Relaxed crystal structures

VNi2 (Immm), relaxed in PBE:
{"group": "Immm", "cell": {"a": 2.534, "b": 3.564, "c": 7.615}, "sites": [["V", "2a", 0, 0, 0], ["Ni", "4i", 0, 0, 0.3324]]}

VNiGe (Pnma), relaxed in PBE:
{"group": "Pnma", "cell": {"a": 6.101, "b": 3.63, "c": 7.118}, "sites": [["V", "4c", 0.0289, 0.25, 0.665], ["Ni", "4c", 0.1472, 0.25, 0.0585], ["Ge", "4c", 0.2668, 0.25, 0.368]]}

VCoNi3 (Cm), relaxed in PBE:
{"group": "Cm", "cell": {"a": 7.923, "b": 3.525, "c": 5.667, "beta": 135.01}, "sites": [["V", "2a", 0, 0, 0], ["Co", "2a", 0.2008, 0, 0.7963], ["Ni", "2a", 0.8042, 0, 0.2024], ["Ni", "2a", 0.5999, 0, 0.4005], ["Ni", "2a", 0.4015, 0, 0.6011]]}

V2Ni7Rh (Pm), relaxed in PBE:
{"group": "Pm", "cell": {"a": 5.689, "b": 3.554, "c": 5.714, "beta": 90.04}, "sites": [["V", "1a", 0, 0, 0], ["V", "1b", 0.5031, 0.5, 0.5016], ["Rh", "1a", 0.2046, 0, 0.4057], ["Ni", "1a", 0.7989, 0, 0.6043], ["Ni", "1a", 0.6067, 0, 0.1985], ["Ni", "1a", 0.4033, 0, 0.8101], ["Ni", "1b", 0.7019, 0.5, 0.9012], ["Ni", "1b", 0.3051, 0.5, 0.0942], ["Ni", "1b", 0.0972, 0.5, 0.7112], ["Ni", "1b", 0.895, 0.5, 0.2988]]}

VNi3 (I4/mmm), relaxed in PBE:
{"group": "I4/mmm", "cell": {"a": 3.53, "c": 7.211}, "sites": [["V", "2a", 0, 0, 0], ["Ni", "2b", 0, 0, 0.5], ["Ni", "4d", 0, 0.5, 0.25]]}

ZrVNi (Cmcm), relaxed in PBE:
{"group": "Cmcm", "cell": {"a": 5.097, "b": 8.801, "c": 8.228}, "sites": [["Zr", "8f", 0, 0.3325, 0.0633], ["V", "4a", 0, 0, 0], ["V", "4c", 0, 0.8293, 0.25], ["Ni", "8g", 0.2473, 0.5855, 0.25]]}
